Tetragonal HfTiRh6 from first principles

The starting structure is a guess, made by putting other elements into another crystal's structure, and relaxing or resizing it with learned potentials.

How was it computed?
The geometry is from r2SCAN (our DFT code, 500 eV cutoff) under symmetry constraints. Values from the hybrid HSE06 (our DFT code) and PBEsol (our DFT code) follow a separate relaxation.

Computing times, on virtual CPUs of a shared AMD EPYC server
Method | k-points | One run
r2SCAN (our DFT code) | 7×7×10 | 61 s on 1 CPU
r2SCAN (VASP) | 7×7×10 | not given
PBEsol (our DFT code) | 7×7×10 | 42 s on 1 CPU
TM (VASP) | 7×7×10 | not given
TPSS (VASP) | 7×7×10 | not given
HSE06 (our DFT code) | 6×6×8 | 47 s on 6 CPUs
HSE03+SOC (our DFT code) | 6×6×8 | 4.9 min on 16 CPUs
One run is the wall time to compute the 8-atom cell from scratch, at fixed geometry with those k-points, plus any analysis of its bands, orbitals and charges, which differs between methods.

HSE06 tends to make a metal's bands too wide and its moments too large, so a GGA is often nearer to measurement. The density of states is a broadened average over interpolated bands, and can be 20% or more from the value at the Fermi level itself.

Where are the atoms?
data_HfTiRh6
_symmetry_space_group_name_H-M 'P4/mmm'
_symmetry_Int_Tables_number 123
_cell_length_a 5.485
_cell_length_b 5.485
_cell_length_c 3.853
_cell_angle_alpha 90
_cell_angle_beta 90
_cell_angle_gamma 90
loop_
_atom_site_label
_atom_site_fract_x
_atom_site_fract_y
_atom_site_fract_z
Ti1 0.5 0.5 0
Rh1 0 0.5 0
Rh2 0.2559 0.2559 0.5
Hf1 0 0 0

What is known of its stability?
At 0 K, PBEsol finds no imaginary vibration at the zone centre.

What does the calculation predict?
Property | Method and value
Formation energy (eV/atom) | r2SCAN gives −0.720, HSE06 gives −0.850, PBEsol gives −0.679
Volume per atom (Å³) | r2SCAN gives 14.49, HSE06 gives 14.32, PBEsol gives 14.25
Bulk modulus (GPa) | r2SCAN gives 245, HSE06 gives 253, PBEsol gives 253
Density of states at E_F (states/eV per atom) | r2SCAN gives 0.85, HSE06 gives 0.62, PBEsol gives 0.92
Shear modulus (GPa) | r2SCAN gives 129, HSE06 gives 140, PBEsol gives 134
Debye temperature from elasticity (K) | r2SCAN gives 444, HSE06 gives 462, PBEsol gives 451

It has no band gap in r2SCAN, and the states at the Fermi level are mainly Rh d. It has none in HSE06 or HSE03+SOC either.